Relaxed crystal structures

CeHfO2N (Pna21), relaxed in r2SCAN:
{"group": "Pna2_1", "cell": {"a": 5.868, "b": 5.78, "c": 8.065}, "sites": [["Ce", "4a", 0.0437, 0.9822, 0.25], ["Hf", "4a", -0.0031, 0.4845, -0.0005], ["O", "4a", 0.4689, 0.1045, 0.2542], ["O", "4a", 0.2902, 0.711, 0.0593], ["N", "4a", 0.7076, 0.2927, 0.9454]]}

Cs2B3ON3 (P321), relaxed in r2SCAN:
{"group": "P321", "cell": {"a": 4.324, "c": 10.369}, "sites": [["O", "1a", 0, 0, 0], ["Cs", "2d", "1/3", "2/3", 0.1403], ["B", "3f", 0.3333, 0, 0.5], ["N", "3f", 0.6666, 0, 0.5]]}

TiSnB2O3N2 (P312), relaxed in r2SCAN:
{"group": "P312", "cell": {"a": 5.023, "c": 12.264}, "sites": [["Sn", "2g", 0, 0, 0.1812], ["Ti", "1c", "1/3", "2/3", 0], ["Ti", "1e", "2/3", "1/3", 0], ["O", "6l", 0.3545, 0, 0.0877], ["B", "1d", "1/3", "2/3", 0.5], ["B", "3k", 0.8334, 0.1666, 0.5], ["N", "1f", "2/3", "1/3", 0.5], ["N", "3k", 0.1667, 0.8333, 0.5]]}

Sn2NbVB4O6N4 (P312), relaxed in r2SCAN:
{"group": "P312", "cell": {"a": 5.029, "c": 12.45}, "sites": [["Sn", "2g", 0, 0, 0.185], ["V", "1c", "1/3", "2/3", 0], ["Nb", "1e", "2/3", "1/3", 0], ["O", "6l", 0.3468, -0.0002, 0.0898], ["B", "1d", "1/3", "2/3", 0.5], ["B", "3k", 0.8334, 0.1666, 0.5], ["N", "1f", "2/3", "1/3", 0.5], ["N", "3k", 0.1667, 0.8333, 0.5]]}

In2TiWB4O6N4 (P312), relaxed in r2SCAN:
{"group": "P312", "cell": {"a": 5.038, "c": 12.881}, "sites": [["In", "2g", 0, 0, 0.1996], ["Ti", "1c", "1/3", "2/3", 0], ["W", "1e", "2/3", "1/3", 0], ["O", "6l", 0.3722, 0.0045, 0.0842], ["B", "1d", "1/3", "2/3", 0.5], ["B", "3k", 0.8334, 0.1666, 0.5], ["N", "1f", "2/3", "1/3", 0.5], ["N", "3k", 0.1667, 0.8333, 0.5]]}

TiSnBO3N (P3), relaxed in r2SCAN:
{"group": "P3", "cell": {"a": 5.035, "c": 19.511}, "sites": [["Sn", "1a", 0, 0, 0.2969], ["Sn", "1a", 0, 0, 0.0697], ["Ti", "1b", "1/3", "2/3", 0.1804], ["Ti", "1c", "2/3", "1/3", 0.1861], ["O", "3d", 0.3543, -0.0007, 0.2383], ["O", "3d", 0.6458, 0.0008, 0.1283], ["Sn", "1b", "1/3", "2/3", 0.9242], ["Sn", "1b", "1/3", "2/3", 0.697], ["Ti", "1a", 0, 0, 0.8135], ["Ti", "1c", "2/3", "1/3", 0.8078], ["O", "3d", 0.6875, 0.6659, 0.8656], ["O", "3d", 0.9791, 0.6673, 0.7556], ["B", "1b", "1/3", "2/3", 0.4968], ["B", "3d", 0.8334, 0.1666, 0.4966], ["N", "1c", "2/3", "1/3", 0.4967], ["N", "3d", 0.1667, 0.8333, 0.4967]]}

InNbBO3N (P3), relaxed in r2SCAN:
{"group": "P3", "cell": {"a": 5.134, "c": 20.253}, "sites": [["In", "1a", 0, 0, 0.3106], ["In", "1a", 0, 0, 0.0533], ["Nb", "1b", "1/3", "2/3", 0.1713], ["Nb", "1c", "2/3", "1/3", 0.1925], ["O", "3d", 0.3618, -0.0079, 0.2368], ["O", "3d", 0.6407, 0.008, 0.1272], ["In", "1b", "1/3", "2/3", 0.95], ["In", "1b", "1/3", "2/3", 0.6927], ["Nb", "1a", 0, 0, 0.832], ["Nb", "1c", "2/3", "1/3", 0.8108], ["O", "3d", 0.6927, 0.6587, 0.8761], ["O", "3d", 0.9716, 0.6745, 0.7664], ["B", "1b", "1/3", "2/3", 0.5015], ["B", "3d", 0.8334, 0.1666, 0.5014], ["N", "1c", "2/3", "1/3", 0.5014], ["N", "3d", 0.1667, 0.8333, 0.5014]]}

HfTi2Sn3B2O9N2 (P312), relaxed in r2SCAN:
{"group": "P312", "cell": {"a": 5.106, "c": 26.967}, "sites": [["Sn", "2g", 0, 0, 0.0808], ["Ti", "1c", "1/3", "2/3", 0], ["Ti", "1e", "2/3", "1/3", 0], ["O", "6l", 0.3557, 0.0001, 0.0393], ["Sn", "2h", "1/3", "2/3", 0.1866], ["Sn", "2h", "1/3", "2/3", 0.3548], ["Ti", "2g", 0, 0, 0.2705], ["Hf", "2i", "2/3", "1/3", 0.2709], ["O", "6l", 0.6882, 0.6825, 0.3118], ["O", "6l", 0.3181, 0.3119, 0.2295], ["B", "1f", "2/3", "1/3", 0.5], ["B", "3k", 0.1667, 0.8333, 0.5], ["N", "1b", 0, 0, 0.5], ["N", "3k", 0.5, 0.5, 0.5]]}

HfTi2Sn3B2O9N2 (P3), relaxed in r2SCAN:
{"group": "P3", "cell": {"a": 5.106, "c": 26.934}, "sites": [["Sn", "1a", 0, 0, 0.0808], ["Sn", "1a", 0, 0, 0.9189], ["Ti", "1b", "1/3", "2/3", 0.003], ["Ti", "1c", "2/3", "1/3", 0.9967], ["O", "3d", 0.3556, 0.0004, 0.0392], ["O", "3d", 0.6444, -0.0004, 0.9605], ["Sn", "1b", "1/3", "2/3", 0.1864], ["Sn", "1b", "1/3", "2/3", 0.3547], ["Ti", "1a", 0, 0, 0.2703], ["Hf", "1c", "2/3", "1/3", 0.2707], ["O", "3d", 0.6882, 0.6824, 0.3117], ["O", "3d", 0.3181, 0.3119, 0.2293], ["Sn", "1c", "2/3", "1/3", 0.8134], ["Sn", "1c", "2/3", "1/3", 0.645], ["Ti", "1a", 0, 0, 0.7294], ["Hf", "1b", "1/3", "2/3", 0.729], ["O", "3d", 0.3118, 0.3175, 0.688], ["O", "3d", 0.6819, 0.6881, 0.7704], ["B", "1c", "2/3", "1/3", 0.4998], ["B", "3d", 0.1667, 0.8333, 0.4997], ["N", "1a", 0, 0, 0.4997], ["N", "3d", 0.5, 0.5, 0.4997]]}
